Relaxed structures from a DFT study of an adlayer of HCOO on Ru(10-15)

They can include metastable forms and reference structures, such as a clean host or a free molecule. Learned potentials proposed many of the starting structures, and made any amorphous part.

A slab (C16H16O32Ru80), relaxed in rev-vdW-DF2 with the first 40 atoms held:
144
Lattice="12.5651 0 0 -1.1695 10.7792 0 0 0 25" pbc="T T F"
Ru 6.883 0.747 6
Ru 6.591 3.442 6
Ru 6.299 6.136 6
Ru 6.006 8.831 6
Ru 0.308 0.034 6.134
Ru 0.016 2.728 6.134
Ru -0.276 5.423 6.134
Ru -0.569 8.118 6.134
Ru 4.544 1.856 6.803
Ru 4.252 4.551 6.803
Ru 3.96 7.246 6.803
Ru 3.667 9.941 6.803
Ru 10.535 1.143 6.937
Ru 10.242 3.838 6.937
Ru 9.95 6.533 6.937
Ru 9.657 9.227 6.937
Ru 2.498 0.271 7.607
Ru 2.205 2.966 7.607
Ru 1.913 5.661 7.607
Ru 1.621 8.355 7.607
Ru 8.196 2.252 7.741
Ru 7.903 4.947 7.741
Ru 7.611 7.642 7.741
Ru 7.318 10.337 7.741
Ru 0.159 1.381 8.411
Ru -0.134 4.075 8.411
Ru -0.426 6.77 8.411
Ru -0.718 9.465 8.411
Ru 6.149 0.667 8.544
Ru 5.857 3.362 8.544
Ru 5.564 6.057 8.544
Ru 5.272 8.752 8.544
Ru 10.385 2.49 9.214
Ru 10.092 5.185 9.214
Ru 9.8 7.88 9.214
Ru 9.508 10.574 9.214
Ru 3.81 1.777 9.348
Ru 3.518 4.471 9.348
Ru 3.225 7.166 9.348
Ru 2.933 9.861 9.348
Ru 8.335 0.915 10.02
Ru 8.066 3.616 10.044
Ru 7.773 6.289 10.035
Ru 7.469 8.996 10.003
Ru 1.767 0.196 10.121
Ru 1.476 2.893 10.134
Ru 1.178 5.578 10.126
Ru 0.891 8.276 10.116
Ru 5.965 2.015 10.825
Ru 5.674 4.698 10.813
Ru 5.41 7.401 10.778
Ru 5.104 10.098 10.785
Ru 11.972 1.291 10.931
Ru 11.689 4.003 10.938
Ru 11.387 6.688 10.934
Ru 11.082 9.391 10.93
Ru 3.932 0.441 11.603
Ru 3.631 3.092 11.601
Ru 3.342 5.798 11.584
Ru 3.049 8.502 11.564
Ru 9.578 2.397 11.747
Ru 9 7.82 11.73
Ru 8.734 10.504 11.694
Ru 9.297 5.128 11.806
Ru 1.549 1.51 12.334
Ru 0.977 6.954 12.316
Ru 0.68 9.585 12.309
Ru 1.3 4.224 12.358
Ru 6.658 8.9 12.428
Ru 7.486 0.783 12.491
Ru 7.241 3.498 12.468
Ru 6.908 6.179 12.474
Ru 11.873 2.664 13.121
Ru 11.65 5.378 13.132
Ru 11.278 8.066 13.14
Ru 10.95 10.738 13.123
Ru 4.935 4.588 13.348
Ru 4.598 7.409 13.252
Ru 4.319 9.874 13.272
Ru 5.222 1.993 13.447
O 9.919 2.44 13.771
O 9.242 7.909 13.764
O 9.828 5.189 13.983
O 1.6 7.215 14.225
O 1.409 9.452 14.215
O 2.112 1.404 14.308
O 1.823 4.22 14.344
O 8.163 0.778 14.363
O 8.001 3.408 14.356
O 7.33 8.889 14.363
O 4.548 0.325 14.529
O 3.906 6.032 14.524
O 7.408 6.212 14.481
O 9.477 10.469 14.48
O 3.856 3.302 14.575
C 8.467 8.448 14.649
C 9.052 2.812 14.663
C 1.547 8.336 14.809
O 4.799 8.602 14.946
O 0.436 0.079 14.958
O -0.136 2.666 15.02
C 2.666 3.574 15.002
O -0.415 5.427 15.086
O 11.671 8.178 15.104
C 1.442 0.789 15.194
O 5.905 4.716 15.184
O 6.067 2.171 15.318
C 9.774 5.638 15.282
C 6.847 5.51 15.384
H 10.071 6.685 15.389
C 7.646 0.448 15.534
H 5.535 10.674 15.458
H 9.291 2.646 15.716
H 8.786 8.436 15.698
C 10.728 0.066 15.775
C 4.219 0.285 15.865
H 10.819 1.15 15.924
C 3.628 6.13 15.888
H 1.691 8.366 15.897
H 2.432 3.285 16.038
H 3.322 7.151 16.144
H 1.755 0.857 16.248
H 3.926 1.284 16.232
O 9.446 4.938 16.213
C 5.378 8.477 16.165
C 12.111 2.943 16.274
C 0.004 5.72 16.311
H 11.086 3.327 16.446
H 7.255 5.569 16.402
C 11.626 8.447 16.416
O 3.098 10.066 16.532
O 8.197 0.691 16.592
C 5.869 2.612 16.556
O 3.665 5.205 16.637
O 1.07 6.187 16.647
O 5.824 7.436 16.585
O 9.485 10.067 16.7
H 5.343 9.395 16.769
H 10.786 7.946 16.942
H 6.845 2.838 17.04
O -0.122 9.113 17.011
H 11.8 5.472 17.074
O 4.827 2.702 17.174
O 0.342 2.781 17.181

A slab (C16H16O32Ru80), relaxed in rev-vdW-DF2 with the first 40 atoms held:
144
Lattice="12.5651 0 0 -1.1695 10.7792 0 0 0 25" pbc="T T F"
Ru 6.883 0.747 6
Ru 6.591 3.442 6
Ru 6.299 6.136 6
Ru 6.006 8.831 6
Ru 0.308 0.034 6.134
Ru 0.016 2.728 6.134
Ru -0.276 5.423 6.134
Ru -0.569 8.118 6.134
Ru 4.544 1.856 6.803
Ru 4.252 4.551 6.803
Ru 3.96 7.246 6.803
Ru 3.667 9.941 6.803
Ru 10.535 1.143 6.937
Ru 10.242 3.838 6.937
Ru 9.95 6.533 6.937
Ru 9.657 9.227 6.937
Ru 2.498 0.271 7.607
Ru 2.205 2.966 7.607
Ru 1.913 5.661 7.607
Ru 1.621 8.355 7.607
Ru 8.196 2.252 7.741
Ru 7.903 4.947 7.741
Ru 7.611 7.642 7.741
Ru 7.318 10.337 7.741
Ru 0.159 1.381 8.411
Ru -0.134 4.075 8.411
Ru -0.426 6.77 8.411
Ru -0.718 9.465 8.411
Ru 6.149 0.667 8.544
Ru 5.857 3.362 8.544
Ru 5.564 6.057 8.544
Ru 5.272 8.752 8.544
Ru 10.385 2.49 9.214
Ru 10.092 5.185 9.214
Ru 9.8 7.88 9.214
Ru 9.508 10.574 9.214
Ru 3.81 1.777 9.348
Ru 3.518 4.471 9.348
Ru 3.225 7.166 9.348
Ru 2.933 9.861 9.348
Ru 8.345 0.909 10.047
Ru 8.059 3.614 10.039
Ru 7.77 6.295 10.034
Ru 7.486 9.006 10.03
Ru 1.768 0.198 10.117
Ru 1.475 2.891 10.13
Ru 1.176 5.577 10.126
Ru 0.894 8.271 10.111
Ru 5.965 2.011 10.826
Ru 5.669 4.698 10.805
Ru 5.409 7.405 10.78
Ru 5.106 10.1 10.789
Ru 11.974 1.313 10.909
Ru 11.677 4.002 10.938
Ru 11.38 6.681 10.929
Ru 11.092 9.372 10.902
Ru 3.93 0.44 11.599
Ru 3.624 3.092 11.597
Ru 3.335 5.801 11.582
Ru 3.048 8.501 11.559
Ru 9.569 2.415 11.749
Ru 8.999 7.809 11.749
Ru 9.301 5.126 11.794
Ru 8.701 10.508 11.793
Ru 1.549 1.515 12.34
Ru 1.286 4.218 12.349
Ru 0.971 6.949 12.318
Ru 0.688 9.578 12.295
Ru 6.652 8.891 12.442
Ru 7.468 0.785 12.523
Ru 7.221 3.504 12.462
Ru 6.896 6.167 12.469
Ru 11.01 10.731 13.028
Ru 11.867 2.665 13.136
Ru 11.632 5.379 13.143
Ru 11.269 8.065 13.124
Ru 4.586 7.415 13.249
Ru 4.91 4.586 13.342
Ru 4.313 9.879 13.274
Ru 5.197 2.001 13.441
O 9.871 2.499 13.773
O 9.233 7.847 13.806
O 9.27 10.521 13.965
O 9.86 5.193 14.096
O 1.606 7.223 14.24
O 1.386 9.463 14.21
O 2.022 1.364 14.347
O 1.787 4.206 14.33
O 8.091 0.79 14.442
O 7.947 3.454 14.357
O 7.297 8.794 14.391
O 4.515 0.335 14.518
O 3.868 6.041 14.514
O 7.387 6.158 14.472
O 3.808 3.289 14.559
C 9.022 2.908 14.663
C 8.369 8.22 14.69
C 1.538 8.354 14.808
O 0.316 0.033 14.934
C 2.626 3.559 14.993
O -0.377 5.399 15.049
O 4.78 8.613 14.95
O -0.221 2.639 15.052
O -0.796 8.149 15.075
C 1.319 0.751 15.208
O 5.832 4.739 15.206
C 10.362 0.142 15.288
O 5.991 2.22 15.326
H 10.531 1.205 15.435
C 6.807 5.494 15.393
C 9.828 5.66 15.378
H 10.221 6.675 15.486
H 5.424 10.744 15.537
C 7.518 0.546 15.618
H 9.277 2.794 15.721
H 8.592 8.029 15.742
C 4.163 0.297 15.844
C 3.543 6.177 15.844
H 1.705 8.414 15.892
H 2.391 3.27 16.027
H 3.337 7.226 16.096
H 3.832 1.288 16.197
C 0.3 5.61 16.175
C 5.368 8.48 16.162
O 9.034 10.141 16.185
H 1.602 0.808 16.27
C 11.865 2.712 16.315
O 9.411 5.012 16.314
C 11.546 8.597 16.314
H 7.225 5.558 16.406
H 0.562 6.66 16.372
H 11.071 3.462 16.47
O 3.06 10.085 16.524
C 5.75 2.662 16.558
O 3.431 5.263 16.607
O 5.788 7.428 16.585
H 10.496 8.83 16.558
O 8.027 0.857 16.677
H 5.36 9.4 16.765
O 0.55 4.735 16.979
O 4.687 2.747 17.143
H 6.709 2.892 17.072
O -0.127 8.695 17.135
O 12.262 1.966 17.182
